Relaxed structures: P21/c HfO2(10-1) on Pnma Zr3N4(100)

2 cells of HfO2(10-1) on 2 of Zr3N4(100), with [101] along [010]; the film is strained by +4.6% and −2.1% in the plane and −2.0% along its normal. The learned potential PET-MAD placed the film on the substrate, for up to three pairs of terminations. DFT then relaxed up to 6 Å on each side of the interface, with the rest of the substrate held and the rest of the film rigid, and the same atoms of each slab alone.

The interface (40 Hf, 80 N, 80 O and 60 Zr atoms), relaxed in r2SCAN+rVV10:
260
Lattice="6.5588 0 0 0 10.8134 0 0 0 57.6" pbc="T T F"
N 2.455 2.874 7.046
N 5.735 2.874 7.046
Zr 0.815 4.011 7.339
Zr 4.094 4.011 7.339
N 2.459 0.193 7.468
N 5.738 0.193 7.468
N 2.459 5.668 7.978
N 5.738 5.668 7.978
Zr 0.818 9.987 8.05
Zr 4.097 9.987 8.05
Zr 0.816 6.855 8.777
Zr 4.096 6.855 8.777
N 2.461 8.454 8.818
N 5.741 8.454 8.818
Zr 2.457 1.744 8.886
Zr 5.736 1.744 8.886
N 0.817 3.204 9.234
N 4.097 3.204 9.234
N 0.817 0.17 9.917
N 4.097 0.17 9.917
Zr 2.459 4.372 10.437
Zr 5.738 4.372 10.437
N 0.819 5.771 10.449
N 4.099 5.771 10.449
Zr 2.46 9.453 10.806
Zr 5.74 9.453 10.806
N 2.458 2.429 11.38
N 5.737 2.429 11.38
N 0.821 8.397 11.524
N 4.1 8.397 11.524
Zr 0.82 1.345 12.101
Zr 4.099 1.345 12.101
N 2.46 5.105 12.431
N 5.739 5.105 12.431
Zr 0.82 6.418 12.473
Zr 4.099 6.418 12.473
N 2.46 10.616 12.827
N 5.739 10.616 12.827
N 2.46 7.728 13.739
N 5.739 7.728 13.739
Zr 0.82 9.216 13.687
Zr 4.099 9.216 13.687
N 0.82 2.321 13.996
N 4.099 2.321 13.996
Zr 2.46 3.809 14.049
Zr 5.739 3.809 14.049
N 0.82 5.21 14.908
N 4.099 5.21 14.908
Zr 2.46 1.012 15.262
Zr 5.739 1.012 15.262
N 0.82 10.511 15.304
N 4.099 10.511 15.304
Zr 2.46 6.752 15.634
Zr 5.739 6.752 15.634
N 2.46 2.964 16.259
N 5.739 2.964 16.259
N 0.82 7.849 16.358
N 4.099 7.849 16.358
Zr 0.82 4.061 16.983
Zr 4.099 4.061 16.983
N 2.46 0.302 17.314
N 5.739 0.302 17.314
Zr 0.82 9.802 17.355
Zr 4.099 9.802 17.355
N 2.46 5.604 17.709
N 5.739 5.604 17.709
Zr 0.82 7.004 18.569
Zr 4.099 7.004 18.569
N 2.46 8.492 18.621
N 5.739 8.492 18.621
Zr 2.46 1.597 18.931
Zr 5.739 1.597 18.931
N 0.82 3.086 18.878
N 4.099 3.086 18.878
N 0.82 0.197 19.791
N 4.099 0.197 19.791
Zr 2.46 4.395 20.144
Zr 5.739 4.395 20.144
N 0.82 5.709 20.186
N 4.099 5.709 20.186
Zr 2.46 9.468 20.517
Zr 5.739 9.468 20.517
N 2.46 2.443 21.141
N 5.739 2.443 21.141
N 0.82 8.371 21.241
N 4.099 8.371 21.241
Zr 0.82 1.345 21.866
Zr 4.099 1.345 21.866
N 2.46 5.105 22.196
N 5.739 5.105 22.196
Zr 0.82 6.418 22.238
Zr 4.099 6.418 22.238
N 2.46 10.616 22.592
N 5.739 10.616 22.592
N 2.46 7.728 23.504
N 5.739 7.728 23.504
Zr 0.82 9.216 23.451
Zr 4.099 9.216 23.451
N 0.82 2.321 23.761
N 4.099 2.321 23.761
Zr 2.46 3.809 23.813
Zr 5.739 3.809 23.813
N 0.82 5.21 24.673
N 4.099 5.21 24.673
Zr 2.46 1.012 25.027
Zr 5.739 1.012 25.027
N 0.82 10.511 25.068
N 4.099 10.511 25.068
Zr 5.72 6.732 25.424
Zr 2.453 6.758 25.374
N 2.479 3.027 26.012
N 5.72 2.943 26.087
N 0.824 7.839 26.081
N 4.071 7.826 26.113
Zr 0.797 4.073 26.757
Zr 4.137 4.059 26.817
N 5.795 0.313 27.015
Zr 0.826 9.745 27.016
N 2.395 0.387 27.093
Zr 4.085 9.827 27.131
N 5.783 5.584 27.322
N 2.375 5.563 27.611
N 2.43 8.589 28.211
Zr 4.101 7.066 28.34
N 5.719 8.52 28.284
Zr 0.766 7.061 28.404
Zr 5.688 1.353 28.695
Zr 2.502 1.45 28.832
N 4.065 2.909 28.87
N 0.862 2.977 28.921
N 4.168 10.77 29.188
Zr 2.443 4.591 29.635
N 4.26 5.503 29.595
N 0.589 0.176 29.787
N 0.637 5.561 29.94
Zr 5.688 4.235 30.066
Zr 2.461 9.393 30.114
Zr 5.717 9.258 30.305
N 0.886 8.102 30.351
N 3.952 8.1 30.556
O 2.668 0.77 31.064
O 2.635 5.589 31.513
O 5.648 2.545 31.636
Hf 0.715 1.065 31.775
Hf 0.771 6.543 31.805
O 5.451 5.399 32.022
O 5.402 10.8 32.006
Hf 3.97 6.939 32.28
Hf 3.982 1.467 32.43
O 5.848 8.058 32.385
O 2.038 2.41 32.772
O 2.124 7.742 32.926
O 1.055 10.347 33.07
O 0.951 4.984 33.308
Hf 5.647 9.614 33.78
Hf 5.648 4.397 33.866
O 3.699 10.781 33.88
O 3.724 5.338 34.011
O 4.225 2.726 34.089
Hf 2.256 3.833 34.279
O 4.169 8.181 34.26
Hf 2.275 9.207 34.325
O 0.328 3.147 34.952
O 0.369 8.632 35.015
O 5.867 0.52 35.052
O 5.851 5.956 35.122
Hf 3.968 1.11 35.765
Hf 3.916 6.534 35.77
O 2.033 0.074 35.873
O 2.003 5.485 35.909
O 2.505 2.659 36.104
O 2.48 8.07 36.173
Hf 0.573 1.581 36.266
Hf 0.571 7.004 36.308
O 5.192 2.163 36.999
O 4.175 4.871 36.999
O 5.192 7.57 36.999
O 4.175 10.278 36.999
Hf 2.238 4.301 37.7
Hf 2.238 9.707 37.7
O 0.314 5.354 37.821
O 0.314 10.761 37.821
O 0.79 2.77 38.106
O 0.79 8.177 38.106
Hf 5.426 3.821 38.228
Hf 5.426 9.228 38.228
O 2.469 0.554 38.929
O 3.488 3.253 38.932
O 2.469 5.961 38.929
O 3.488 8.66 38.932
Hf 0.533 1.116 39.636
Hf 0.533 6.523 39.636
O 5.171 0.064 39.76
O 5.171 5.471 39.76
O 5.64 2.649 40.04
O 5.64 8.055 40.04
Hf 3.718 1.6 40.163
Hf 3.718 7.006 40.163
O 1.782 2.163 40.869
O 0.765 4.871 40.869
O 1.782 7.57 40.869
O 0.765 10.278 40.869
Hf 5.386 4.301 41.571
Hf 5.386 9.707 41.571
O 3.462 5.354 41.691
O 3.462 10.761 41.691
O 3.939 2.77 41.976
O 3.939 8.177 41.976
Hf 2.016 3.821 42.099
Hf 2.016 9.228 42.099
O 5.617 0.554 42.799
O 0.077 3.253 42.802
O 5.617 5.961 42.799
O 0.077 8.66 42.802
Hf 3.682 1.116 43.506
Hf 3.682 6.523 43.506
O 1.76 0.064 43.63
O 1.76 5.471 43.63
O 2.229 2.649 43.91
O 2.229 8.055 43.91
Hf 0.307 1.6 44.033
Hf 0.307 7.006 44.033
O 4.93 2.163 44.739
O 3.913 4.871 44.739
O 4.93 7.57 44.739
O 3.913 10.278 44.739
Hf 1.986 4.317 45.488
O 0.04 5.354 45.519
Hf 1.986 9.723 45.488
O 0.04 10.761 45.519
O 0.51 2.772 45.848
O 0.51 8.178 45.848
Hf 5.139 3.818 45.968
Hf 5.139 9.225 45.968
O 2.267 0.659 46.596
O 2.267 6.066 46.596
O 3.229 3.32 46.77
O 3.229 8.727 46.77
Hf 0.298 1.125 47.288
Hf 0.298 6.531 47.288
O 4.959 0.069 47.558
O 4.959 5.476 47.558
O 5.374 2.606 47.831
O 5.374 8.013 47.831
Hf 3.453 1.51 48.06
Hf 3.453 6.917 48.06
O 0.655 4.708 48.181
O 0.655 10.114 48.181
O 1.471 2.052 48.679
O 1.471 7.458 48.679
Hf 5.097 4.141 49.234
Hf 5.097 9.548 49.234
O 3.3 5.319 49.477
O 3.3 10.725 49.477
Hf 1.76 3.87 49.556
Hf 1.76 9.276 49.556
O 3.647 2.817 49.721
O 3.647 8.224 49.721
O 0.024 3.97 50.555
O 0.024 9.377 50.555

The strained slab of P21/c HfO2(10-1) alone (40 Hf and 80 O atoms), relaxed in r2SCAN+rVV10:
120
Lattice="6.5588 0 0 0 10.8134 0 0 0 33.6" pbc="T T F"
O 2.523 1.27 7.136
O 2.523 6.676 7.136
O 5.458 0.11 7.957
O 5.458 5.516 7.957
Hf 0.79 1.163 8.131
Hf 0.79 6.57 8.131
O 5.806 2.609 8.204
O 5.806 8.016 8.204
Hf 4.013 1.426 8.44
Hf 4.013 6.833 8.44
O 1.076 4.739 8.989
O 1.076 10.145 8.989
O 1.868 1.974 9.534
O 1.868 7.38 9.534
Hf 5.65 4.203 9.613
Hf 5.65 9.61 9.613
O 3.727 5.302 9.839
O 3.727 10.709 9.839
O 4.133 2.77 10.106
O 4.133 8.176 10.106
Hf 2.245 3.829 10.382
Hf 2.245 9.236 10.382
O 5.875 0.623 10.882
O 5.875 6.029 10.882
O 0.272 3.37 11.084
O 0.272 8.777 11.084
Hf 3.966 1.113 11.705
Hf 3.966 6.52 11.705
O 2.032 0.06 11.812
O 2.032 5.467 11.812
O 2.508 2.646 12.15
O 2.508 8.052 12.15
Hf 0.563 1.607 12.171
Hf 0.563 7.014 12.171
O 5.191 2.157 12.925
O 4.173 4.864 12.925
O 5.191 7.564 12.925
O 4.173 10.271 12.925
Hf 2.236 4.294 13.627
Hf 2.236 9.701 13.627
O 0.312 5.347 13.748
O 0.312 10.754 13.748
O 0.789 2.764 14.033
O 0.789 8.171 14.033
Hf 5.424 3.814 14.155
Hf 5.424 9.221 14.155
O 2.467 0.548 14.856
O 3.486 3.247 14.859
O 2.467 5.955 14.856
O 3.486 8.653 14.859
Hf 0.531 1.109 15.562
Hf 0.531 6.516 15.562
O 5.169 0.058 15.687
O 5.169 5.464 15.687
O 5.638 2.642 15.967
O 5.638 8.049 15.967
Hf 3.716 1.593 16.09
Hf 3.716 7 16.09
O 1.78 2.157 16.796
O 0.763 4.864 16.796
O 1.78 7.564 16.796
O 0.763 10.271 16.796
Hf 5.384 4.294 17.497
Hf 5.384 9.701 17.497
O 3.461 5.347 17.618
O 3.461 10.754 17.618
O 3.937 2.764 17.903
O 3.937 8.171 17.903
Hf 2.014 3.814 18.026
Hf 2.014 9.221 18.026
O 5.615 0.548 18.726
O 0.076 3.247 18.729
O 5.615 5.955 18.726
O 0.076 8.653 18.729
Hf 3.68 1.109 19.433
Hf 3.68 6.516 19.433
O 1.758 0.058 19.557
O 1.758 5.464 19.557
O 2.227 2.642 19.837
O 2.227 8.049 19.837
Hf 0.305 1.593 19.96
Hf 0.305 7 19.96
O 4.928 2.157 20.666
O 3.911 4.864 20.666
O 4.928 7.564 20.666
O 3.911 10.271 20.666
Hf 1.984 4.31 21.415
O 0.038 5.348 21.446
Hf 1.984 9.717 21.415
O 0.038 10.755 21.446
O 0.508 2.765 21.775
O 0.508 8.172 21.775
Hf 5.137 3.811 21.895
Hf 5.137 9.218 21.895
O 2.265 0.653 22.523
O 2.265 6.06 22.523
O 3.227 3.313 22.697
O 3.227 8.72 22.697
Hf 0.296 1.118 23.215
Hf 0.296 6.525 23.215
O 4.957 0.063 23.485
O 4.957 5.469 23.485
O 5.373 2.6 23.758
O 5.373 8.006 23.758
Hf 3.451 1.503 23.986
Hf 3.451 6.91 23.986
O 0.653 4.701 24.108
O 0.653 10.108 24.108
O 1.469 2.045 24.606
O 1.469 7.452 24.606
Hf 5.095 4.135 25.16
Hf 5.095 9.541 25.16
O 3.299 5.312 25.404
O 3.299 10.719 25.404
Hf 1.758 3.863 25.483
Hf 1.758 9.27 25.483
O 3.645 2.811 25.648
O 3.645 8.217 25.648
O 0.022 3.964 26.482
O 0.022 9.371 26.482

The interface (40 Hf, 80 N, 80 O and 60 Zr atoms), relaxed in r2SCAN+rVV10:
260
Lattice="6.5588 0 0 0 10.8134 0 0 0 57.6" pbc="T T F"
N 0.824 2.45 6.592
N 4.103 2.45 6.592
Zr 2.46 3.729 6.859
Zr 5.739 3.729 6.859
N 0.824 5.266 7.566
N 4.104 5.266 7.566
Zr 2.45 0.949 7.799
Zr 5.729 0.949 7.799
N 0.811 10.53 7.812
N 4.09 10.53 7.812
Zr 2.459 6.614 8.44
Zr 5.739 6.614 8.44
N 2.463 2.999 8.836
N 5.742 2.999 8.836
N 0.821 7.79 9.019
N 4.1 7.79 9.019
Zr 0.823 4.029 9.659
Zr 4.102 4.029 9.659
Zr 0.815 9.835 9.761
Zr 4.094 9.835 9.761
N 2.453 0.337 9.889
N 5.733 0.337 9.889
N 2.46 5.618 10.275
N 5.739 5.618 10.275
Zr 0.818 7.105 11.219
Zr 4.098 7.105 11.219
N 2.459 8.489 11.252
N 5.739 8.489 11.252
N 0.822 3.067 11.499
N 4.101 3.067 11.499
Zr 2.461 1.533 11.595
Zr 5.74 1.533 11.595
N 0.82 0.197 12.418
N 4.099 0.197 12.418
Zr 2.46 4.395 12.772
Zr 5.739 4.395 12.772
N 0.82 5.709 12.813
N 4.099 5.709 12.813
Zr 2.46 9.468 13.144
Zr 5.739 9.468 13.144
N 2.46 2.443 13.769
N 5.739 2.443 13.769
N 0.82 8.371 13.868
N 4.099 8.371 13.868
Zr 0.82 1.345 14.493
Zr 4.099 1.345 14.493
N 2.46 5.105 14.823
N 5.739 5.105 14.823
Zr 0.82 6.418 14.865
Zr 4.099 6.418 14.865
N 2.46 10.616 15.219
N 5.739 10.616 15.219
N 2.46 7.728 16.131
N 5.739 7.728 16.131
Zr 0.82 9.216 16.079
Zr 4.099 9.216 16.079
N 0.82 2.321 16.388
N 4.099 2.321 16.388
Zr 2.46 3.809 16.44
Zr 5.739 3.809 16.44
N 0.82 5.21 17.3
N 4.099 5.21 17.3
Zr 2.46 1.012 17.654
Zr 5.739 1.012 17.654
N 0.82 10.511 17.696
N 4.099 10.511 17.696
Zr 2.46 6.752 18.026
Zr 5.739 6.752 18.026
N 2.46 2.964 18.651
N 5.739 2.964 18.651
N 0.82 7.849 18.75
N 4.099 7.849 18.75
Zr 0.82 4.061 19.375
Zr 4.099 4.061 19.375
N 2.46 0.302 19.706
N 5.739 0.302 19.706
Zr 0.82 9.802 19.747
Zr 4.099 9.802 19.747
N 2.46 5.604 20.101
N 5.739 5.604 20.101
Zr 0.82 7.004 20.961
Zr 4.099 7.004 20.961
N 2.46 8.492 21.013
N 5.739 8.492 21.013
Zr 2.46 1.597 21.323
Zr 5.739 1.597 21.323
N 0.82 3.086 21.27
N 4.099 3.086 21.27
N 0.82 0.197 22.182
N 4.099 0.197 22.182
Zr 2.46 4.395 22.536
Zr 5.739 4.395 22.536
N 0.82 5.709 22.578
N 4.099 5.709 22.578
Zr 2.46 9.468 22.908
Zr 5.739 9.468 22.908
N 2.46 2.443 23.533
N 5.739 2.443 23.533
N 0.82 8.371 23.633
N 4.099 8.371 23.633
Zr 0.82 1.345 24.257
Zr 4.099 1.345 24.257
N 2.46 5.105 24.588
N 5.739 5.105 24.588
Zr 0.82 6.418 24.63
Zr 4.099 6.418 24.63
N 2.46 10.616 24.983
N 5.739 10.616 24.983
Zr 0.826 9.282 25.837
Zr 4.076 9.259 25.808
N 2.451 7.75 25.91
N 5.725 7.736 25.902
N 0.828 2.326 26.156
N 4.097 2.334 26.156
Zr 2.442 3.732 26.189
Zr 5.769 3.75 26.213
N 0.795 5.182 27.127
N 4.113 5.194 27.138
N 4.144 10.484 27.444
N 0.831 10.493 27.483
Zr 2.484 0.957 27.584
Zr 5.768 0.994 27.592
Zr 5.692 6.775 27.688
Zr 2.434 6.732 27.807
N 2.468 2.985 28.444
N 5.751 3.04 28.41
N 4.09 7.741 28.627
N 0.76 7.754 28.605
Zr 4.099 4.159 28.983
Zr 0.88 4.024 29.201
N 2.535 0.21 29.498
N 5.732 0.279 29.543
Zr 4.155 9.824 29.459
N 2.418 5.617 29.728
Zr 0.84 9.893 29.67
N 5.584 5.375 30.251
Zr 0.735 6.958 30.51
N 5.697 8.425 30.744
Zr 4.015 6.965 30.823
N 2.278 8.225 30.996
O 1 3.88 31.368
O 0.908 10.324 31.791
Hf 5.652 4.24 32.324
O 3.708 5.367 32.39
Hf 5.684 9.606 32.481
O 3.822 10.582 32.452
O 4.128 2.838 32.591
O 4.183 7.991 32.807
Hf 2.318 9.256 32.818
Hf 2.335 3.856 32.918
O 5.991 5.893 33.441
O 5.906 0.585 33.596
O 0.332 3.266 33.642
O 0.385 8.522 33.598
Hf 3.997 1.087 34.136
Hf 3.986 6.524 34.241
O 2.06 5.413 34.323
O 2.069 0.069 34.388
O 2.529 2.623 34.606
O 2.516 7.975 34.695
Hf 0.59 1.558 34.801
Hf 0.625 6.927 34.837
O 4.217 4.781 35.444
O 4.227 10.191 35.435
O 5.189 2.096 35.517
O 5.244 7.468 35.516
Hf 2.301 4.237 36.208
Hf 2.296 9.671 36.181
O 0.372 5.29 36.307
O 0.358 10.706 36.317
O 0.843 2.722 36.609
O 0.828 8.133 36.609
Hf 5.465 3.757 36.698
Hf 5.46 9.188 36.714
O 2.513 0.5 37.429
O 3.531 3.208 37.429
O 2.513 5.907 37.429
O 3.531 8.614 37.429
Hf 0.576 1.07 38.131
Hf 0.576 6.477 38.131
O 5.211 0.017 38.251
O 5.211 5.424 38.251
O 5.687 2.601 38.536
O 5.687 8.007 38.536
Hf 3.764 1.55 38.659
Hf 3.764 6.957 38.659
O 1.826 2.118 39.362
O 0.807 4.816 39.359
O 1.826 7.525 39.362
O 0.807 10.223 39.359
Hf 5.43 4.255 40.066
Hf 5.43 9.662 40.066
O 3.509 5.307 40.19
O 3.509 10.713 40.19
O 3.978 2.722 40.47
O 3.978 8.129 40.47
Hf 2.056 3.772 40.593
Hf 2.056 9.178 40.593
O 5.662 0.5 41.299
O 0.12 3.208 41.299
O 5.662 5.907 41.299
O 0.12 8.614 41.299
Hf 3.724 1.07 42.001
Hf 3.724 6.477 42.001
O 1.801 0.017 42.122
O 1.801 5.424 42.122
O 2.277 2.601 42.406
O 2.277 8.007 42.406
Hf 0.354 1.55 42.529
Hf 0.354 6.957 42.529
O 4.974 2.118 43.233
O 3.955 4.816 43.23
O 4.974 7.525 43.233
O 3.955 10.223 43.23
Hf 2.02 4.255 43.936
Hf 2.02 9.662 43.936
O 0.098 5.307 44.061
O 0.098 10.713 44.061
O 0.567 2.722 44.34
O 0.567 8.129 44.34
Hf 5.204 3.772 44.463
Hf 5.204 9.178 44.463
O 2.251 0.5 45.169
O 3.268 3.208 45.169
O 2.251 5.907 45.169
O 3.268 8.614 45.169
O 4.937 0.017 45.95
Hf 0.324 1.054 45.919
O 4.937 5.423 45.95
Hf 0.324 6.461 45.919
O 5.407 2.599 46.278
O 5.407 8.006 46.278
Hf 3.477 1.553 46.399
Hf 3.477 6.96 46.399
O 0.605 4.712 47.026
O 0.605 10.118 47.026
O 1.567 2.051 47.201
O 1.567 7.458 47.201
Hf 5.195 4.246 47.719
Hf 5.195 9.653 47.719
O 3.297 5.302 47.988
O 3.297 10.709 47.988
O 3.713 2.765 48.262
O 3.713 8.172 48.262
Hf 1.791 3.861 48.49
Hf 1.791 9.268 48.49
O 5.552 0.663 48.611
O 5.552 6.07 48.611
O 6.368 3.319 49.109
O 6.368 8.726 49.109
Hf 3.435 1.23 49.664
Hf 3.435 6.637 49.664
O 1.639 0.052 49.907
O 1.639 5.459 49.907
Hf 0.098 1.501 49.987
Hf 0.098 6.908 49.987
O 1.985 2.554 50.152
O 1.985 7.96 50.152
O 4.921 1.401 50.986
O 4.921 6.807 50.986

The interface (40 Hf, 80 N, 80 O and 60 Zr atoms), relaxed in r2SCAN+rVV10:
260
Lattice="6.5588 0 0 0 10.8134 0 0 0 60.48" pbc="T T F"
N 2.456 7.894 7.762
N 5.735 7.894 7.762
Zr 0.817 8.92 8.233
Zr 4.096 8.92 8.233
N 0.836 0.218 8.614
N 4.116 0.218 8.614
N 0.819 5.283 9.189
N 4.099 5.283 9.189
Zr 2.474 1.109 9.434
Zr 5.753 1.109 9.434
Zr 2.458 6.509 9.435
Zr 5.738 6.509 9.435
N 0.817 8.097 10.173
N 4.097 8.097 10.173
N 2.455 2.812 10.522
N 5.734 2.812 10.522
Zr 0.815 4.086 10.865
Zr 4.094 4.086 10.865
N 2.468 0.166 11.238
N 5.747 0.166 11.238
Zr 0.829 9.7 11.527
Zr 4.108 9.7 11.527
N 2.457 5.658 11.668
N 5.736 5.658 11.668
Zr 0.816 6.895 12.504
Zr 4.095 6.895 12.504
N 2.458 8.456 12.613
N 5.737 8.456 12.613
Zr 2.46 1.676 12.846
Zr 5.74 1.676 12.846
N 0.819 3.135 12.911
N 4.098 3.135 12.911
N 0.82 0.197 13.763
N 4.099 0.197 13.763
Zr 2.46 4.395 14.117
Zr 5.739 4.395 14.117
N 0.82 5.709 14.158
N 4.099 5.709 14.158
Zr 2.46 9.468 14.489
Zr 5.739 9.468 14.489
N 2.46 2.443 15.114
N 5.739 2.443 15.114
N 0.82 8.371 15.213
N 4.099 8.371 15.213
Zr 0.82 1.345 15.838
Zr 4.099 1.345 15.838
N 2.46 5.105 16.168
N 5.739 5.105 16.168
Zr 0.82 6.418 16.21
Zr 4.099 6.418 16.21
N 2.46 10.616 16.564
N 5.739 10.616 16.564
Zr 0.82 9.216 17.424
Zr 4.099 9.216 17.424
N 2.46 7.728 17.476
N 5.739 7.728 17.476
N 0.82 2.321 17.733
N 4.099 2.321 17.733
Zr 2.46 3.809 17.785
Zr 5.739 3.809 17.785
N 0.82 5.21 18.645
N 4.099 5.21 18.645
Zr 2.46 1.012 18.999
Zr 5.739 1.012 18.999
N 0.82 10.511 19.041
N 4.099 10.511 19.041
Zr 2.46 6.752 19.371
Zr 5.739 6.752 19.371
N 2.46 2.964 19.996
N 5.739 2.964 19.996
N 0.82 7.849 20.095
N 4.099 7.849 20.095
Zr 0.82 4.061 20.72
Zr 4.099 4.061 20.72
N 2.46 0.302 21.05
N 5.739 0.302 21.05
Zr 0.82 9.802 21.092
Zr 4.099 9.802 21.092
N 2.46 5.604 21.446
N 5.739 5.604 21.446
Zr 0.82 7.004 22.306
Zr 4.099 7.004 22.306
N 2.46 8.492 22.358
N 5.739 8.492 22.358
N 0.82 3.086 22.615
N 4.099 3.086 22.615
Zr 2.46 1.597 22.668
Zr 5.739 1.597 22.668
N 0.82 0.197 23.527
N 4.099 0.197 23.527
Zr 2.46 4.395 23.881
Zr 5.739 4.395 23.881
N 0.82 5.709 23.923
N 4.099 5.709 23.923
Zr 2.46 9.468 24.253
Zr 5.739 9.468 24.253
N 2.46 2.443 24.878
N 5.739 2.443 24.878
N 0.82 8.371 24.977
N 4.099 8.371 24.977
Zr 0.82 1.345 25.602
Zr 4.099 1.345 25.602
N 2.46 5.105 25.933
N 5.739 5.105 25.933
Zr 0.82 6.418 25.975
Zr 4.099 6.418 25.975
N 2.46 10.616 26.328
N 5.739 10.616 26.328
N 2.474 7.708 27.204
N 5.78 7.711 27.197
Zr 0.825 9.177 27.171
Zr 4.101 9.151 27.297
N 4.119 2.35 27.478
N 0.843 2.354 27.487
Zr 2.508 3.855 27.566
Zr 5.795 3.897 27.557
N 0.871 5.168 28.399
N 4.163 5.185 28.381
Zr 5.543 1.083 28.578
Zr 2.313 1.042 28.715
N 0.611 10.598 28.757
N 3.958 10.591 28.907
Zr 2.548 6.749 29.21
Zr 5.828 6.758 29.22
N 4.197 8.011 29.613
N 0.93 7.962 29.758
N 5.809 2.671 29.932
N 2.576 2.792 29.874
Zr 0.927 4.322 30.568
Zr 4.208 4.349 30.586
Zr 0.516 9.744 30.563
N 2.541 5.522 30.888
N 5.858 5.523 30.863
Zr 3.777 9.543 30.883
N 2.14 0.037 31.059
N 5.392 10.614 31.467
Zr 2.667 1.89 31.838
Zr 5.84 1.853 31.87
N 0.986 2.921 32.309
N 4.361 3.158 32.353
O 3.083 8.574 33.018
O 2.876 1.783 33.842
O 5.88 7.249 34.104
O 5.829 1.678 34.165
Hf 1.227 8.294 34.169
Hf 1.093 2.841 34.377
O 6.279 9.709 34.448
Hf 4.342 3.129 34.512
O 6.158 4.291 34.504
Hf 4.469 8.608 34.587
O 2.533 4.138 34.961
O 1.469 6.638 35.24
O 2.392 9.241 35.411
O 1.322 1.181 35.555
Hf 6.052 5.913 35.781
Hf 6.011 0.518 35.979
O 4.135 7.042 35.975
O 4.116 1.605 36.149
O 4.537 4.452 36.409
O 4.57 9.812 36.356
Hf 2.696 5.522 36.511
Hf 2.646 0.1 36.6
O 0.764 4.864 37.069
O 6.245 2.257 37.222
O 6.267 7.605 37.206
O 0.686 10.323 37.296
Hf 4.34 2.812 37.935
Hf 4.378 8.186 37.926
O 2.438 7.14 38.019
O 2.41 1.763 38.079
O 2.861 4.345 38.329
Hf 0.945 3.278 38.448
Hf 0.957 8.657 38.448
O 2.901 9.726 38.353
O 4.566 1.137 39.172
O 5.583 3.837 39.172
O 4.566 6.544 39.172
O 5.583 9.243 39.172
Hf 2.628 0.567 39.874
Hf 2.628 5.974 39.874
O 0.705 1.62 39.994
O 0.705 7.027 39.994
O 1.181 4.444 40.279
O 1.181 9.85 40.279
Hf 5.817 0.087 40.402
Hf 5.817 5.494 40.402
O 2.859 2.228 41.102
O 3.879 4.926 41.105
O 2.859 7.634 41.102
O 3.879 10.333 41.105
Hf 0.924 2.789 41.809
Hf 0.924 8.196 41.809
O 5.561 1.737 41.933
O 5.561 7.144 41.933
O 6.03 4.322 42.213
O 6.03 9.729 42.213
Hf 4.108 3.273 42.336
Hf 4.108 8.679 42.336
O 1.155 1.137 43.042
O 2.172 3.837 43.042
O 1.155 6.544 43.042
O 2.172 9.243 43.042
Hf 5.777 0.567 43.744
Hf 5.777 5.974 43.744
O 3.853 1.62 43.864
O 3.853 7.027 43.864
O 4.329 4.444 44.149
O 4.329 9.85 44.149
Hf 2.406 0.087 44.272
Hf 2.406 5.494 44.272
O 6.007 2.228 44.972
O 0.468 4.926 44.976
O 6.007 7.634 44.972
O 0.468 10.333 44.976
Hf 4.072 2.789 45.679
Hf 4.072 8.196 45.679
O 2.151 1.737 45.803
O 2.151 7.144 45.803
O 2.619 4.322 46.083
O 2.619 9.729 46.083
Hf 0.697 3.273 46.206
Hf 0.697 8.679 46.206
O 4.303 1.137 46.912
O 5.321 3.837 46.912
O 4.303 6.544 46.912
O 5.321 9.243 46.912
Hf 2.376 0.583 47.662
O 0.43 1.621 47.693
Hf 2.376 5.99 47.662
O 0.43 7.027 47.693
O 0.9 4.445 48.021
O 0.9 9.851 48.021
Hf 5.529 0.084 48.142
Hf 5.529 5.491 48.142
O 2.657 2.333 48.769
O 2.657 7.739 48.769
O 3.62 4.993 48.944
O 3.62 10.4 48.944
Hf 0.688 2.798 49.462
Hf 0.688 8.204 49.462
O 5.35 1.742 49.731
O 5.35 7.149 49.731
O 5.765 4.279 50.004
O 5.765 9.686 50.004
Hf 3.843 3.183 50.233
Hf 3.843 8.59 50.233
O 1.046 0.974 50.354
O 1.046 6.381 50.354
O 1.861 3.725 50.852
O 1.861 9.132 50.852
Hf 5.488 0.408 51.407
Hf 5.488 5.814 51.407
O 3.691 1.585 51.65
O 3.691 6.992 51.65
Hf 2.15 0.136 51.73
Hf 2.15 5.543 51.73
O 4.037 4.49 51.895
O 4.037 9.897 51.895
O 0.415 0.237 52.729
O 0.415 5.644 52.729
